Relaxed structures from a DFT study of a Si dangling bond (backed by three Si, a model of the Pb1 centre) near the interface of SiO2 on Si(001) under 1.5% biaxial tension

They can include metastable forms and reference structures, such as a clean host or a free molecule. Learned potentials proposed many of the starting structures, and made any amorphous part.

A periodic cell (H5O69Si133, charge -1), relaxed in r2SCAN:
207
Lattice="11.0519 0 0 0 11.0519 0 0.5807 0.1501 29.684" pbc="T T T"
O 8.451 2.729 0.249
O 2.857 8.304 0.15
Si 4.464 4.167 0.639
Si 1.698 7.202 0.603
Si 3.983 9.435 0.623
Si 1.318 1.268 0.7
Si 7.59 7.489 0.749
Si 9.301 9.233 0.713
Si 7.359 1.588 0.759
Si 9.569 3.803 0.842
Si 2.877 5.494 1.837
Si 8.452 5.588 1.945
Si 0.1 8.319 1.945
Si 5.675 8.32 1.907
Si 5.764 2.805 2.035
Si 2.871 11.061 1.959
Si 0.057 2.631 2.144
Si 8.429 10.999 2.053
Si 4.303 6.862 3.233
Si 4.297 1.391 3.292
Si 1.517 4.13 3.279
Si 9.868 6.877 3.338
Si 1.478 9.693 3.324
Si 7.089 4.217 3.368
Si 6.957 9.7 3.361
Si 9.783 1.268 3.474
Si 2.905 2.767 4.643
Si 2.905 8.265 4.595
Si 8.412 8.279 4.639
Si 5.628 0.027 4.71
Si 8.428 2.765 4.705
Si 0.175 5.499 4.683
Si 5.649 5.541 4.681
Si 0.146 11 4.771
Si 1.529 1.385 6.029
Si 7.028 1.401 6.044
Si 4.277 4.145 6.015
Si 9.837 4.123 6.033
Si 1.551 6.899 6.004
Si 7.044 6.915 6.02
Si 4.251 9.653 6.002
Si 9.781 9.627 6.051
Si 8.435 5.51 7.346
Si 0.15 2.748 7.394
Si 5.654 2.776 7.375
Si 2.912 5.526 7.378
Si 5.653 8.297 7.364
Si 11.192 8.254 7.359
Si 2.889 11.039 7.361
Si 8.416 11.051 7.38
Si 4.269 1.383 8.692
Si 9.803 1.37 8.744
Si 1.534 4.133 8.727
Si 7.058 4.145 8.712
Si 4.292 6.911 8.735
Si 9.82 6.873 8.7
Si 1.503 9.657 8.706
Si 7.022 9.681 8.725
Si 8.423 8.259 10.017
Si 2.925 2.756 10.069
Si 8.416 2.765 10.088
Si 5.694 5.523 10.066
Si 11.194 5.5 10.06
Si 2.888 8.3 10.07
Si 11.19 11.025 10.075
Si 5.631 11.084 10.052
Si 1.543 1.365 11.402
Si 6.981 1.406 11.427
Si 4.33 4.138 11.416
Si 9.821 4.141 11.432
Si 1.53 6.872 11.403
Si 7.074 6.902 11.419
Si 9.781 9.615 11.376
Si 4.254 9.723 11.411
Si 11.223 2.737 12.724
Si 2.958 5.514 12.74
Si 11.139 8.203 12.721
Si 5.663 8.33 12.682
Si 8.348 10.993 12.657
Si 8.451 5.527 12.808
Si 2.894 11.083 12.829
Si 5.66 2.806 12.867
Si 9.722 1.335 13.903
Si 4.338 6.976 14.047
Si 1.455 9.584 14.012
Si 1.569 4.127 14.062
Si 6.998 9.661 14.089
Si 7.103 4.185 14.224
Si 9.84 6.864 14.207
Si 4.259 1.437 14.255
Si 11.036 10.945 15.223
Si 8.611 2.751 15.406
Si 2.852 8.265 15.368
Si 11.236 5.371 15.463
Si 5.833 5.812 15.484
Si 8.398 8.312 15.464
Si 5.689 11.07 15.503
Si 3.041 3.035 15.602
O 1 0.974 15.909
Si 7.417 1.192 16.715
Si 4.246 4.697 16.699
Si 1.781 6.615 16.705
Si 4.106 9.737 16.686
Si 9.528 9.917 16.718
Si 10.139 3.818 16.868
Si 0.714 2.136 17.035
Si 7.031 7.209 17.046
O 2.262 2.703 17.053
O 8.464 11.071 17.245
O 3.044 5.694 17.252
H 3.205 10.66 17.439
O 6.843 2.044 17.998
O 5.067 4.055 17.961
O 1.037 7.294 18
O 10.128 9.126 18.035
Si 5.504 8.635 18.163
O 11.381 1.216 18.341
Si 6.389 3.449 18.665
O 7.61 4.52 18.727
Si 10.744 7.791 18.738
O 9.665 6.573 18.777
Si 8.106 6.074 18.905
O 6.105 9.923 19.024
O 4.909 7.61 19.32
Si 11.106 1.216 19.917
O 5.922 3.115 20.167
O 11.184 8.252 20.234
O 9.51 1.141 20.281
O 0.716 2.562 20.509
O 7.823 6.368 20.506
Si 5.795 10.5 20.508
O 0.707 10.904 20.544
O 4.821 0.737 20.577
O 3.332 2.869 20.804
Si 4.691 7.755 20.92
Si 4.821 2.301 21.009
O 1.738 4.964 21.098
O 7.205 10.97 21.129
O 3.158 7.325 21.238
Si 11.107 9.562 21.18
Si 1.867 3.336 21.323
O 5.053 9.294 21.326
Si 8.755 0.225 21.392
O 9.538 9.862 21.49
O 5.637 6.773 21.788
Si 7.124 6.163 21.95
Si 2.427 6.108 22.017
O 7.068 4.602 22.425
O 5.321 2.515 22.543
O 0.815 9.239 22.57
O 8.855 1.002 22.801
O 3.567 5.299 22.84
O 1.602 2.917 22.862
O 1.388 6.726 23.092
O 7.864 7.006 23.13
Si 6.3 3.513 23.363
H 2.069 3.377 23.567
Si 0.707 8.07 23.678
O 10.223 7.744 23.991
O 7.31 2.576 24.222
Si 8.222 1.232 24.255
O 5.402 4.364 24.416
Si 4.016 5.179 24.373
Si 8.759 7.289 24.445
O 7.358 10.951 24.672
O 2.804 4.322 25.047
O 4.19 6.647 25.02
O 1.414 8.552 25.043
O 9.476 1.491 25.254
O 8.877 5.895 25.286
O 8.153 8.496 25.372
O 5.624 8.894 25.438
H 2.877 10.588 25.433
Si 7.052 9.669 25.635
O 0.818 2.738 25.872
Si 4.703 7.726 26.115
Si 2.232 9.456 26.108
Si 10.376 2.263 26.348
Si 2.1 3.621 26.323
O 9.581 3.646 26.714
Si 9.153 5.221 26.732
O 3.398 8.479 26.735
O 3.225 2.68 27.004
O 5.452 4.158 27.122
O 7.037 10.316 27.133
O 5.561 6.857 27.205
O 1.212 10.06 27.227
O 1.675 4.814 27.317
O 5.451 1.442 27.447
O 10.369 6.067 27.43
O 10.621 1.159 27.529
O 7.769 5.358 27.56
Si 4.676 2.844 27.699
Si 6.175 5.464 27.789
Si 6.253 0.223 28.181
Si 11.282 10.886 28.225
Si 0.62 5.572 28.273
O 10.157 9.869 28.822
O 1.434 6.782 28.979
H 7.882 7.395 28.999
O 5.201 10.336 28.987
O 7.33 0.941 29.147
O 4.494 3.161 29.279
O 11.115 4.485 29.321
H 2.441 2.336 29.378
O 5.888 5.395 29.39
O 1.036 0.297 29.545

A periodic cell (H5O69Si133, net moment 1 μB), relaxed in r2SCAN:
207
Lattice="11.0519 0 0 0 11.0519 0 0.5807 0.1501 29.684" pbc="T T T"
O 2.85 8.308 0.155
O 8.443 2.733 0.251
Si 4.457 4.167 0.642
Si 1.691 7.205 0.601
Si 3.977 9.438 0.623
Si 1.312 1.27 0.702
Si 9.292 9.235 0.713
Si 7.353 1.591 0.758
Si 9.563 3.807 0.839
Si 7.582 7.492 0.75
Si 2.868 5.497 1.837
Si 8.444 5.591 1.942
Si 0.092 8.321 1.944
Si 5.667 8.323 1.907
Si 2.865 0.012 1.96
Si 5.758 2.805 2.036
Si 0.05 2.635 2.143
Si 8.422 11.002 2.054
Si 4.294 6.864 3.232
Si 4.291 1.393 3.293
Si 1.509 4.134 3.279
Si 9.859 6.88 3.336
Si 1.47 9.696 3.321
Si 7.081 4.22 3.365
Si 6.949 9.703 3.36
Si 9.776 1.272 3.473
Si 2.898 2.77 4.64
Si 2.897 8.268 4.592
Si 8.404 8.282 4.636
Si 5.62 0.03 4.709
Si 8.42 2.769 4.702
Si 0.165 5.503 4.681
Si 5.642 5.544 4.678
Si 0.139 11.002 4.768
Si 1.522 1.387 6.026
Si 7.02 1.404 6.041
Si 4.27 4.148 6.012
Si 9.826 4.128 6.031
Si 1.542 6.903 6.001
Si 7.034 6.919 6.017
Si 9.773 9.629 6.047
Si 4.242 9.656 5.999
Si 8.423 5.515 7.346
Si 5.646 2.78 7.372
Si 11.192 2.751 7.386
Si 2.903 5.529 7.372
Si 5.643 8.301 7.359
Si 11.183 8.257 7.355
Si 2.881 11.042 7.359
Si 8.408 11.054 7.374
Si 4.261 1.387 8.689
Si 9.795 1.374 8.736
Si 1.524 4.135 8.718
Si 7.045 4.148 8.713
Si 4.282 6.915 8.729
Si 9.81 6.877 8.698
Si 1.493 9.66 8.702
Si 7.012 9.685 8.717
Si 8.411 8.265 10.011
Si 5.622 11.087 10.047
Si 2.911 2.758 10.061
Si 8.408 2.767 10.082
Si 5.677 5.527 10.065
Si 11.186 5.501 10.052
Si 2.879 8.303 10.065
Si 11.181 11.031 10.068
Si 1.535 1.366 11.399
Si 6.972 1.411 11.421
Si 4.302 4.142 11.412
Si 9.814 4.143 11.424
Si 1.517 6.875 11.395
Si 7.061 6.908 11.41
Si 9.768 9.628 11.367
Si 4.244 9.727 11.403
Si 11.216 2.741 12.722
Si 2.941 5.526 12.747
Si 11.13 8.215 12.703
Si 5.651 8.336 12.672
Si 8.333 10.996 12.659
Si 8.442 5.528 12.789
Si 2.886 11.083 12.826
Si 5.635 2.806 12.85
Si 9.738 1.318 13.902
Si 4.329 6.988 14.045
Si 1.449 9.578 14.006
Si 1.57 4.112 14.078
Si 6.982 9.66 14.087
Si 7.061 4.209 14.191
Si 9.809 6.892 14.179
Si 4.253 1.436 14.252
Si 11.032 10.918 15.233
Si 8.5 2.704 15.353
Si 11.263 5.47 15.438
Si 2.856 8.279 15.373
Si 5.824 5.83 15.478
Si 8.376 8.312 15.462
Si 5.669 11.057 15.503
Si 3.062 3.033 15.616
O 1.017 0.929 15.935
Si 10.23 3.708 16.57
Si 7.387 1.147 16.734
Si 4.267 4.702 16.706
Si 1.818 6.641 16.738
Si 4.099 9.74 16.708
Si 9.52 9.893 16.721
Si 0.783 2.064 17.074
O 2.295 2.675 17.078
Si 7.024 7.206 17.052
O 8.467 11.059 17.247
O 3.052 5.684 17.267
H 3.201 10.664 17.462
O 5.121 4.071 17.95
O 6.851 2.023 18.008
O 1.055 7.294 18.026
O 10.116 9.09 18.029
Si 5.506 8.638 18.176
O 11.364 1.228 18.376
O 7.708 4.478 18.646
Si 6.434 3.448 18.658
O 9.689 6.514 18.734
Si 10.741 7.767 18.748
Si 8.116 6.057 18.897
O 6.12 9.927 19.018
O 4.909 7.615 19.325
Si 11.124 1.208 19.968
O 5.972 3.151 20.165
O 11.148 8.23 20.246
O 9.53 1.151 20.316
O 4.855 0.769 20.543
O 0.761 2.553 20.519
O 7.825 6.323 20.489
Si 5.806 10.515 20.504
O 0.716 10.877 20.547
O 3.375 2.901 20.772
Si 4.695 7.769 20.929
Si 4.859 2.328 20.998
O 1.753 4.964 21.114
O 7.217 10.973 21.126
O 3.167 7.33 21.246
Si 11.103 9.542 21.198
Si 1.914 3.34 21.333
O 5.047 9.316 21.314
Si 8.761 0.227 21.42
O 9.541 9.862 21.505
O 5.661 6.797 21.782
Si 2.443 6.11 22.035
Si 7.137 6.163 21.956
O 7.073 4.609 22.44
O 5.346 2.523 22.533
O 0.823 9.221 22.574
O 8.856 1.005 22.822
O 3.592 5.306 22.846
O 1.676 2.887 22.861
O 1.403 6.721 23.109
O 7.897 7.014 23.111
Si 6.309 3.518 23.38
H 2.109 3.355 23.583
Si 0.72 8.064 23.699
O 10.236 7.739 24.009
O 7.315 2.579 24.237
Si 8.219 1.23 24.279
O 5.404 4.359 24.428
Si 4.018 5.178 24.388
Si 8.766 7.29 24.451
O 7.35 10.951 24.676
O 2.799 4.317 25.042
O 4.187 6.644 25.035
O 1.428 8.56 25.053
O 9.472 1.482 25.275
O 8.865 5.893 25.286
O 8.151 8.498 25.365
O 5.622 8.889 25.441
H 2.886 10.597 25.455
Si 7.048 9.667 25.64
O 0.814 2.739 25.872
Si 4.703 7.727 26.129
Si 2.24 9.464 26.127
Si 2.095 3.622 26.324
Si 10.375 2.265 26.361
O 9.578 3.648 26.719
Si 9.147 5.222 26.735
O 3.402 8.481 26.752
O 3.22 2.684 27.006
O 5.447 4.162 27.129
O 7.032 10.315 27.137
O 5.562 6.86 27.216
O 1.213 10.064 27.24
O 1.669 4.82 27.312
O 5.447 1.445 27.449
O 10.365 6.072 27.426
O 10.627 1.168 27.545
O 7.766 5.358 27.567
Si 4.671 2.846 27.703
Si 6.173 5.465 27.797
Si 6.247 0.225 28.183
Si 11.279 10.888 28.236
Si 0.615 5.577 28.269
O 10.149 9.871 28.824
O 1.429 6.785 28.978
H 7.872 7.398 29.001
O 5.195 10.339 28.99
O 7.325 0.942 29.149
O 4.486 3.161 29.284
O 11.11 4.49 29.319
H 2.429 2.333 29.372
O 5.886 5.394 29.399
O 1.026 0.29 29.564

A periodic cell (H5O69Si133, charge +1), relaxed in r2SCAN:
207
Lattice="11.0519 0 0 0 11.0519 0 0.5807 0.1501 29.684" pbc="T T T"
O 2.845 8.309 0.162
O 8.437 2.735 0.257
Si 4.453 4.165 0.641
Si 1.686 7.206 0.602
Si 3.971 9.44 0.624
Si 1.307 1.269 0.702
Si 7.574 7.493 0.749
Si 9.285 9.236 0.714
Si 7.348 1.591 0.761
Si 9.557 3.809 0.838
Si 2.864 5.497 1.837
Si 8.436 5.593 1.942
Si 0.084 8.322 1.943
Si 5.661 8.324 1.907
Si 2.86 0.013 1.962
Si 5.751 2.804 2.038
Si 0.045 2.637 2.143
Si 8.417 11.002 2.056
Si 4.287 6.866 3.231
Si 4.284 1.394 3.293
Si 1.501 4.136 3.279
Si 9.852 6.881 3.335
Si 1.463 9.697 3.319
Si 7.073 4.222 3.363
Si 6.942 9.703 3.36
Si 9.77 1.274 3.472
Si 2.89 2.77 4.639
Si 2.888 8.269 4.59
Si 8.396 8.281 4.635
Si 5.612 0.03 4.709
Si 8.412 2.771 4.699
Si 0.155 5.504 4.681
Si 5.634 5.545 4.676
Si 0.132 11.002 4.767
Si 1.514 1.387 6.023
Si 7.013 1.406 6.038
Si 4.262 4.149 6.009
Si 9.812 4.131 6.031
Si 1.533 6.903 5.997
Si 7.025 6.92 6.016
Si 9.764 9.629 6.044
Si 4.232 9.657 5.997
Si 5.638 2.78 7.369
Si 11.181 2.752 7.379
Si 2.894 5.529 7.367
Si 8.408 5.518 7.351
Si 5.633 8.301 7.356
Si 11.174 8.256 7.352
Si 2.872 11.043 7.358
Si 8.399 11.054 7.369
Si 4.256 1.387 8.685
Si 9.785 1.375 8.728
Si 1.514 4.134 8.709
Si 7.027 4.149 8.72
Si 4.27 6.916 8.725
Si 9.8 6.881 8.699
Si 1.484 9.656 8.698
Si 7.003 9.686 8.712
Si 11.178 5.498 10.044
Si 8.398 8.271 10.01
Si 5.615 11.086 10.044
Si 2.9 2.757 10.052
Si 8.399 2.764 10.078
Si 5.653 5.531 10.072
Si 2.872 8.302 10.062
Si 11.171 11.033 10.057
Si 1.537 1.355 11.386
Si 6.963 1.415 11.418
Si 4.268 4.139 11.423
Si 9.806 4.141 11.415
Si 1.5 6.875 11.388
Si 7.05 6.91 11.403
Si 9.76 9.643 11.363
Si 4.238 9.725 11.398
Si 11.214 2.728 12.701
Si 11.123 8.225 12.686
Si 5.643 8.334 12.667
Si 8.316 11.001 12.668
Si 5.616 2.805 12.841
Si 2.91 5.54 12.768
Si 8.434 5.527 12.774
Si 2.884 11.078 12.824
Si 9.776 1.295 13.906
Si 1.455 9.562 13.999
Si 1.555 4.06 14.105
Si 9.783 6.915 14.149
Si 4.328 6.988 14.052
Si 6.974 9.652 14.089
Si 4.256 1.427 14.249
Si 7.036 4.223 14.165
Si 11.048 10.884 15.245
Si 8.444 2.692 15.324
Si 11.265 5.554 15.432
Si 2.872 8.29 15.382
Si 5.826 5.835 15.48
Si 8.364 8.307 15.464
Si 5.667 11.049 15.505
Si 3.089 3.016 15.634
O 1.062 0.859 15.97
Si 10.342 3.622 16.24
Si 4.292 4.693 16.716
Si 4.111 9.741 16.732
Si 9.526 9.867 16.721
Si 7.388 1.109 16.753
Si 1.867 6.655 16.768
Si 0.835 2.014 17.076
O 2.328 2.644 17.102
Si 7.03 7.195 17.062
O 8.485 11.042 17.249
O 3.07 5.666 17.281
H 3.214 10.662 17.488
O 5.161 4.061 17.943
O 6.877 2.01 18.008
O 1.07 7.275 18.04
O 10.129 9.061 18.017
Si 5.524 8.638 18.195
O 11.284 1.304 18.377
O 7.764 4.451 18.608
Si 6.471 3.439 18.662
O 9.708 6.485 18.721
Si 10.749 7.749 18.759
Si 8.133 6.036 18.902
O 6.137 9.934 19.02
O 4.924 7.614 19.331
Si 11.113 1.234 19.989
O 6.011 3.154 20.165
O 11.146 8.226 20.247
O 9.526 1.188 20.351
O 4.861 0.784 20.521
O 0.794 2.56 20.515
O 7.829 6.289 20.483
Si 5.811 10.529 20.507
O 0.704 10.878 20.501
O 3.404 2.934 20.746
Si 4.705 7.775 20.94
Si 4.878 2.34 20.994
O 1.761 4.973 21.122
O 7.217 10.996 21.129
O 3.177 7.335 21.244
Si 11.099 9.552 21.188
Si 1.945 3.352 21.335
O 5.049 9.329 21.307
Si 8.759 0.24 21.44
O 9.536 9.872 21.479
O 5.681 6.811 21.785
Si 2.448 6.123 22.046
Si 7.149 6.16 21.966
O 5.354 2.525 22.529
O 7.073 4.61 22.451
O 0.82 9.244 22.562
O 8.863 0.99 22.85
O 1.723 2.871 22.854
O 3.596 5.319 22.855
O 1.404 6.748 23.103
O 7.928 7.016 23.098
Si 6.309 3.517 23.392
H 2.129 3.344 23.59
Si 0.726 8.092 23.699
O 10.245 7.766 24.02
O 7.314 2.577 24.243
Si 8.214 1.226 24.303
O 5.396 4.353 24.434
Si 4.014 5.178 24.4
Si 8.777 7.299 24.454
O 7.336 10.951 24.688
O 2.789 4.316 25.04
O 4.184 6.641 25.05
O 1.447 8.599 25.038
O 9.464 1.479 25.299
O 8.876 5.899 25.283
O 8.143 8.498 25.363
O 5.614 8.887 25.45
H 2.907 10.621 25.492
Si 7.039 9.663 25.65
O 0.809 2.737 25.874
Si 4.695 7.728 26.144
Si 2.248 9.482 26.138
Si 2.09 3.621 26.327
Si 10.372 2.268 26.375
O 9.578 3.654 26.724
Si 9.147 5.229 26.736
O 3.394 8.483 26.764
O 3.219 2.685 27.006
O 5.444 4.164 27.133
O 7.029 10.309 27.147
O 5.555 6.864 27.232
O 1.205 10.068 27.245
O 1.666 4.817 27.316
O 10.363 6.079 27.43
O 5.447 1.447 27.451
O 10.628 1.178 27.564
O 7.763 5.367 27.562
Si 4.669 2.847 27.703
Si 6.171 5.467 27.802
Si 6.242 0.225 28.186
Si 11.274 10.891 28.243
Si 0.612 5.578 28.27
O 10.141 9.873 28.828
O 1.427 6.785 28.981
H 7.862 7.401 29
O 5.187 10.343 28.994
O 7.32 0.94 29.156
O 4.48 3.16 29.286
O 11.105 4.494 29.323
H 2.422 2.33 29.369
O 5.89 5.39 29.406
O 1.022 0.282 29.577

A periodic cell (H5O69Si133, charge +1), relaxed in HSE06:
207
Lattice="11.0519 0 0 0 11.0519 0 0.5807 0.1501 29.684" pbc="T T T"
O 2.86 8.31 0.197
O 8.441 2.744 0.296
Si 1.702 7.207 0.631
Si 1.322 1.272 0.726
Si 4.471 4.181 0.658
Si 9.305 9.249 0.743
Si 3.982 9.443 0.655
Si 7.355 1.599 0.788
Si 7.595 7.502 0.79
Si 9.564 3.815 0.87
Si 2.884 5.507 1.864
Si 5.675 8.33 1.935
Si 2.863 0.009 1.99
Si 8.448 5.598 1.976
Si 0.098 8.325 1.967
Si 5.756 2.811 2.058
Si 8.426 11.01 2.08
Si 0.057 2.639 2.163
Si 4.289 1.399 3.311
Si 1.515 4.141 3.295
Si 4.301 6.874 3.256
Si 1.471 9.697 3.346
Si 7.079 4.227 3.385
Si 9.864 6.888 3.357
Si 6.953 9.711 3.381
Si 9.78 1.281 3.493
Si 2.898 8.273 4.61
Si 8.405 8.287 4.649
Si 5.62 0.038 4.723
Si 2.899 2.775 4.654
Si 8.419 2.776 4.714
Si 0.169 5.508 4.694
Si 5.643 5.55 4.695
Si 0.139 11.007 4.784
Si 1.522 1.393 6.035
Si 7.021 1.412 6.049
Si 9.822 4.137 6.039
Si 4.269 4.154 6.021
Si 1.543 6.907 6.01
Si 7.034 6.926 6.028
Si 4.241 9.664 6.008
Si 9.771 9.635 6.056
Si 5.646 2.786 7.375
Si 11.188 2.757 7.385
Si 2.901 5.533 7.375
Si 8.417 5.522 7.355
Si 5.641 8.307 7.362
Si 11.181 8.261 7.356
Si 2.881 11.048 7.365
Si 8.405 11.059 7.375
Si 4.264 1.393 8.688
Si 9.791 1.381 8.729
Si 1.52 4.139 8.711
Si 7.035 4.155 8.72
Si 4.276 6.922 8.727
Si 9.807 6.886 8.699
Si 1.49 9.662 8.699
Si 7.01 9.693 8.714
Si 2.906 2.762 10.048
Si 11.184 5.504 10.041
Si 8.405 8.276 10.005
Si 5.624 11.092 10.044
Si 8.404 2.768 10.074
Si 5.66 5.536 10.067
Si 2.875 8.307 10.058
Si 11.177 11.038 10.053
Si 1.544 1.359 11.377
Si 6.972 1.42 11.416
Si 4.273 4.146 11.412
Si 9.809 4.148 11.405
Si 1.504 6.881 11.382
Si 7.054 6.917 11.393
Si 9.765 9.647 11.354
Si 4.242 9.731 11.387
Si 11.218 2.734 12.682
Si 11.126 8.232 12.675
Si 5.644 8.338 12.652
Si 8.326 11.002 12.66
Si 5.618 2.811 12.828
Si 2.918 5.546 12.754
Si 8.435 5.532 12.757
Si 2.889 11.081 12.81
Si 9.786 1.306 13.893
Si 4.331 6.995 14.039
Si 1.459 9.57 13.985
Si 1.555 4.069 14.081
Si 7.032 4.236 14.144
Si 9.776 6.924 14.129
Si 6.971 9.656 14.071
Si 4.258 1.43 14.23
Si 11.045 10.882 15.231
Si 8.436 2.695 15.285
Si 11.27 5.571 15.397
Si 2.877 8.297 15.366
Si 8.342 8.299 15.446
Si 5.826 5.844 15.467
Si 5.668 11.055 15.484
Si 3.085 3.02 15.604
O 1.054 0.806 16.021
Si 10.365 3.612 16.145
Si 7.391 1.118 16.725
Si 4.289 4.694 16.687
Si 1.868 6.659 16.743
Si 4.118 9.747 16.715
Si 9.509 9.86 16.681
Si 0.833 2.019 17.055
O 2.323 2.645 17.065
Si 7.022 7.199 17.061
O 3.065 5.664 17.248
O 8.484 11.047 17.209
H 3.22 10.669 17.464
O 5.163 4.06 17.906
O 6.887 2.027 17.973
O 1.059 7.268 18.008
O 10.126 9.054 17.965
Si 5.521 8.649 18.191
O 11.246 1.422 18.389
Si 6.466 3.444 18.637
O 7.753 4.462 18.6
O 9.702 6.495 18.709
Si 10.745 7.755 18.726
Si 8.132 6.041 18.899
O 6.126 9.945 19.015
O 4.923 7.631 19.329
Si 11.097 1.28 19.996
O 5.992 3.151 20.132
O 11.149 8.257 20.201
O 9.516 1.227 20.372
O 4.852 0.788 20.519
O 7.842 6.288 20.482
Si 5.807 10.539 20.502
O 0.686 10.907 20.456
O 0.786 2.579 20.563
O 3.396 2.939 20.752
Si 4.716 7.787 20.938
Si 4.871 2.345 20.981
Si 11.092 9.577 21.143
O 7.212 11.012 21.116
O 1.768 4.984 21.153
O 3.194 7.338 21.247
O 5.053 9.339 21.305
Si 8.752 0.251 21.435
Si 1.951 3.364 21.363
O 9.528 9.885 21.43
O 5.704 6.833 21.777
Si 7.165 6.171 21.966
Si 2.453 6.145 22.061
O 5.361 2.538 22.507
O 7.067 4.625 22.451
O 0.807 9.272 22.519
O 8.86 0.957 22.864
O 1.751 2.88 22.881
O 3.592 5.35 22.883
O 1.404 6.793 23.096
O 7.95 7.015 23.102
Si 6.307 3.523 23.382
H 2.139 3.362 23.616
Si 0.725 8.142 23.676
O 10.25 7.816 24.018
O 7.315 2.578 24.219
Si 8.214 1.232 24.309
O 5.389 4.341 24.431
Si 4.019 5.184 24.42
Si 8.793 7.324 24.456
O 7.334 10.971 24.723
O 1.458 8.672 24.997
O 2.793 4.33 25.064
O 4.21 6.638 25.074
O 9.465 1.51 25.293
O 8.918 5.935 25.296
O 8.14 8.517 25.359
O 5.618 8.895 25.484
H 2.931 10.661 25.53
Si 7.04 9.677 25.674
O 0.817 2.746 25.896
Si 2.25 9.511 26.135
Si 4.695 7.734 26.165
Si 2.095 3.631 26.35
Si 10.374 2.283 26.379
O 9.587 3.674 26.726
Si 9.163 5.25 26.745
O 3.378 8.486 26.751
O 3.229 2.705 27.028
O 5.462 4.171 27.151
O 1.196 10.077 27.239
O 7.026 10.32 27.172
O 1.662 4.819 27.34
O 5.541 6.872 27.264
O 5.448 1.458 27.49
O 7.768 5.395 27.55
O 10.372 6.085 27.463
O 10.617 1.179 27.556
Si 4.678 2.863 27.726
Si 6.18 5.479 27.816
Si 6.248 0.236 28.216
Si 11.279 10.905 28.245
Si 0.619 5.581 28.302
O 10.162 9.889 28.86
O 1.443 6.775 29.018
H 7.889 7.398 29.044
O 5.201 10.354 29.033
O 7.325 0.95 29.184
O 4.485 3.189 29.302
H 2.476 2.343 29.428
O 11.107 4.505 29.356
O 5.916 5.393 29.42
O 1.043 0.316 29.559
